Relaxed structures from a DFT study of interstitial F in amorphous Ga-Zn oxide (Ga:Zn = 1:5)

They can include metastable forms and reference structures, such as a clean host or a free molecule. Learned potentials proposed many of the starting structures, and made any amorphous part.

A periodic cell (FGa12O78Zn60, charge -1), relaxed in r2SCAN:
151
Lattice="12.4148 0 0 0 12.4148 0 0 0 12.4148" pbc="T T T"
Ga 0.354 11.426 0.217
Zn 11.09 8.248 0.292
F 3.504 7.277 0.468
Zn 9.031 5.991 0.779
Zn 10.666 1.422 0.913
O 1.701 4.995 0.946
O 9.338 7.892 1.033
O 0.356 8.245 1.128
Zn 1.729 7.041 1.192
Zn 5.342 0.28 1.282
O 10.738 5.033 1.336
Zn 7.513 9.475 1.278
O 3.477 0.583 1.404
O 4.739 4.884 1.367
O 5.974 8.238 1.446
O 9.686 12.194 1.558
Zn 6.545 3.406 1.681
O 7.516 5.185 1.693
O 6.293 11.073 1.88
O 6.719 1.49 1.957
Zn 5.939 6.395 2.02
O 0.62 11.323 2.068
Ga 3.052 4.882 2.199
Zn 7.821 12.194 2.485
O 11.36 2.152 2.628
Zn 0.415 9.448 2.572
Zn 2.703 11.734 2.586
Ga 11.231 4.062 2.824
Zn 5.25 9.669 2.829
Zn 9.366 8.223 2.932
O 2.529 6.498 2.967
Zn 0.204 0.666 3.075
O 8.508 10.087 3.091
Zn 10.244 11.091 3.241
O 3.449 10.139 3.284
O 3.566 3.662 3.476
Zn 8.254 4.855 3.503
O 10.967 9.258 3.487
O 0.275 4.728 3.649
O 1.941 0.668 3.843
O 6.706 3.656 3.842
O 5.265 6.061 3.949
O 8.46 6.793 3.949
Zn 6.636 1.685 3.983
O 9.827 3.874 4.045
O 8.33 0.729 4.211
Zn 10.093 1.606 4.208
Zn 0.851 6.527 4.183
Ga 3.084 2.005 4.274
O 0.979 8.569 4.274
O 11.301 12.279 4.342
Ga 5.095 4.226 4.5
O 6.151 8.989 4.511
O 4.82 1.536 4.637
Zn 3.562 6.791 4.582
Zn 6.681 7.134 4.802
Zn 2.544 9.602 4.854
Zn 7.853 9.889 4.918
Ga 11.726 8.787 5.108
Zn 0.891 4.073 5.316
O 11.49 6.994 5.394
Zn 9.515 6.948 5.568
O 2.213 2.78 5.711
O 2.13 5.769 5.686
Zn 0.095 11.7 5.793
O 3.546 8.221 5.907
Zn 10.347 3.898 5.966
Zn 5.082 9.355 6.081
O 10.039 2.019 6.228
O 8.918 8.68 6.232
Zn 8.439 0.668 6.299
O 4.783 4.179 6.281
O 1.719 10.568 6.367
O 7.929 11.126 6.405
Zn 5.002 1.059 6.485
O 11.535 9.986 6.485
O 5.011 11.312 6.498
O 6.821 6.556 6.651
O 12.093 4.179 6.807
O 9.652 5.485 6.819
O 6.808 1.411 7.043
Zn 2.956 4.322 6.972
O 0.255 0.63 7.129
Zn 11.789 6.109 7.151
Zn 2.498 7.087 7.151
Zn 9.695 10.297 7.233
Zn 1.746 1.774 7.33
Zn 3.175 11.354 7.307
Zn 5.392 5.559 7.522
O 3.412 0.852 7.564
Ga 11.045 1.246 7.619
Zn 8.056 5.266 7.617
Zn 7.652 8.086 7.612
Ga 6.508 11.163 7.588
Zn 0.683 9.493 7.67
O 0.747 7.489 7.846
O 6.114 9.264 7.806
O 9.815 12.312 7.785
O 3.684 6 8.24
O 1.912 3.456 8.434
Zn 6.701 2.608 8.52
O 6.743 4.621 8.744
Zn 12.411 3.93 8.838
O 11.568 5.754 9.133
O 11.408 2.162 9.228
O 9.517 9.906 9.241
O 3.64 10.915 9.195
O 8.257 7.287 9.322
Zn 4.926 9.371 9.335
O 6.902 11.665 9.294
Zn 4.004 0.397 9.449
Zn 8.806 11.844 9.37
O 5.021 2.098 9.506
O 0.577 9.374 9.608
Zn 3.291 2.936 9.684
Ga 0.273 7.284 9.725
Zn 9.94 6.41 9.995
O 7.93 2.24 10.078
Zn 3.503 6.569 10.068
Zn 7.108 5.973 10.232
Zn 11.167 9.72 10.21
Zn 8.129 9.034 10.34
Zn 9.847 1.84 10.366
O 3.647 8.45 10.427
Zn 2.338 9.895 10.424
O 2.402 1.32 10.515
O 1.583 6.439 10.704
Zn 0.511 1.691 10.766
O 11.152 7.759 10.793
O 6.238 9.18 10.818
O 9.761 0.012 10.896
Zn 6.218 1.675 11.009
O 3.41 4.346 11.041
O 0.303 3.709 11.072
O 5.451 6.248 11.121
Zn 6.432 11.073 11.195
O 8.785 5.434 11.275
Zn 8.188 3.607 11.492
Ga 1.693 4.81 11.554
O 5.312 0.111 11.661
O 1.948 11.072 11.862
Zn 3.03 0.299 12.024
Ga 4.964 4.685 11.965
Zn 5.083 8.097 12
O 8.21 10.29 12.045
O 9.88 2.749 12.137
O 6.287 3.394 12.066
Zn 11.256 4.097 12.209
O 11.27 10.34 12.157
O 12.247 0.763 12.331
Ga 9.683 11.336 12.322

A periodic cell (FGa12O78Zn60, charge -1), relaxed in HSE06:
151
Lattice="12.4148 0 0 0 12.4148 0 0 0 12.4148" pbc="T T T"
Ga 0.353 11.425 0.219
Zn 11.106 8.237 0.285
F 3.51 7.286 0.476
Zn 9.04 5.979 0.773
Zn 10.661 1.414 0.914
O 1.716 4.996 0.942
O 9.364 7.87 1.032
O 0.363 8.238 1.133
Zn 1.74 7.04 1.193
Zn 5.349 0.29 1.285
O 10.744 5.014 1.336
Zn 7.495 9.507 1.294
O 3.484 0.583 1.405
O 4.74 4.891 1.364
O 5.973 8.25 1.449
O 9.681 12.186 1.551
Zn 6.531 3.421 1.683
O 7.521 5.189 1.695
O 6.296 11.089 1.904
O 6.72 1.507 1.961
Zn 5.946 6.403 2.016
O 0.616 11.322 2.065
Ga 3.059 4.885 2.196
Zn 7.824 12.221 2.482
O 11.354 2.15 2.626
Zn 0.413 9.445 2.569
Zn 2.702 11.749 2.594
Ga 11.227 4.053 2.825
Zn 5.244 9.682 2.841
Zn 9.37 8.22 2.919
O 2.524 6.489 2.969
Zn 0.201 0.665 3.078
O 8.512 10.075 3.093
Zn 10.246 11.086 3.234
O 3.444 10.153 3.296
O 3.577 3.668 3.47
Zn 8.258 4.856 3.502
O 10.97 9.258 3.487
O 0.262 4.725 3.651
O 1.941 0.696 3.828
O 6.699 3.671 3.845
O 5.264 6.074 3.947
Zn 6.633 1.705 3.982
O 9.829 3.871 4.042
O 8.464 6.794 3.954
O 8.323 0.734 4.215
Zn 10.091 1.599 4.216
Zn 0.845 6.522 4.182
Ga 3.092 2.015 4.269
O 0.974 8.568 4.272
O 11.3 12.275 4.339
Ga 5.094 4.247 4.493
O 6.151 8.993 4.52
O 4.815 1.522 4.629
Zn 3.556 6.793 4.579
Zn 6.686 7.139 4.801
Zn 2.532 9.6 4.858
Zn 7.854 9.886 4.92
Ga 11.726 8.785 5.101
Zn 0.892 4.075 5.312
O 11.487 7.002 5.397
Zn 9.518 6.947 5.573
O 2.218 2.787 5.701
O 2.126 5.769 5.684
Zn 0.08 11.7 5.81
O 3.54 8.225 5.902
Zn 10.346 3.897 5.965
Zn 5.087 9.342 6.09
O 10.04 2.019 6.232
O 8.914 8.675 6.237
Zn 8.433 0.668 6.305
O 4.779 4.191 6.267
O 1.714 10.568 6.374
O 7.932 11.121 6.411
Zn 5.007 1.037 6.471
O 11.533 9.979 6.477
O 5.015 11.302 6.511
O 6.812 6.56 6.652
O 12.093 4.179 6.801
O 9.648 5.478 6.817
O 6.805 1.421 7.035
Zn 2.956 4.322 6.965
O 0.247 0.644 7.127
Zn 11.79 6.105 7.148
Zn 2.499 7.081 7.144
Zn 9.696 10.29 7.235
Zn 1.752 1.776 7.314
Zn 3.176 11.351 7.31
Zn 5.389 5.545 7.526
O 3.41 0.847 7.553
Ga 11.041 1.251 7.621
Zn 8.041 5.272 7.592
Zn 7.648 8.082 7.615
Ga 6.514 11.144 7.589
Zn 0.674 9.486 7.665
O 0.749 7.485 7.847
O 6.11 9.259 7.814
O 9.819 12.314 7.784
O 3.684 6.005 8.238
O 1.917 3.45 8.43
Zn 6.697 2.598 8.527
O 6.747 4.619 8.737
Zn 12.411 3.924 8.83
O 11.57 5.751 9.131
O 11.399 2.165 9.226
O 9.522 9.899 9.244
O 3.633 10.917 9.198
O 8.254 7.29 9.327
O 6.91 11.655 9.285
Zn 3.982 0.407 9.434
Zn 4.925 9.389 9.351
Zn 8.818 11.83 9.365
O 5.014 2.098 9.504
O 0.578 9.368 9.6
Zn 3.283 2.937 9.7
Ga 0.275 7.275 9.718
Zn 9.941 6.416 9.993
O 7.926 2.238 10.08
Zn 3.501 6.573 10.065
Zn 7.114 5.962 10.226
Zn 11.175 9.712 10.214
Zn 8.125 9.033 10.347
Zn 9.843 1.83 10.371
O 3.648 8.45 10.43
Zn 2.333 9.891 10.425
O 2.41 1.315 10.525
O 1.58 6.432 10.698
Zn 0.523 1.694 10.783
O 11.163 7.753 10.785
O 6.236 9.197 10.824
O 9.745 0.007 10.904
Zn 6.2 1.692 11.011
O 3.412 4.351 11.048
O 0.316 3.706 11.081
O 5.46 6.248 11.123
Zn 6.447 11.089 11.188
O 8.79 5.423 11.267
Zn 8.19 3.598 11.491
Ga 1.698 4.812 11.555
O 5.323 0.116 11.671
O 1.941 11.069 11.863
Zn 3.042 0.278 12.029
Ga 4.966 4.695 11.965
Zn 5.087 8.101 11.997
O 9.88 2.741 12.136
O 6.286 3.406 12.066
O 8.213 10.287 12.053
Zn 11.256 4.081 12.207
O 11.272 10.343 12.155
O 12.24 0.755 12.328
Ga 9.684 11.327 12.32
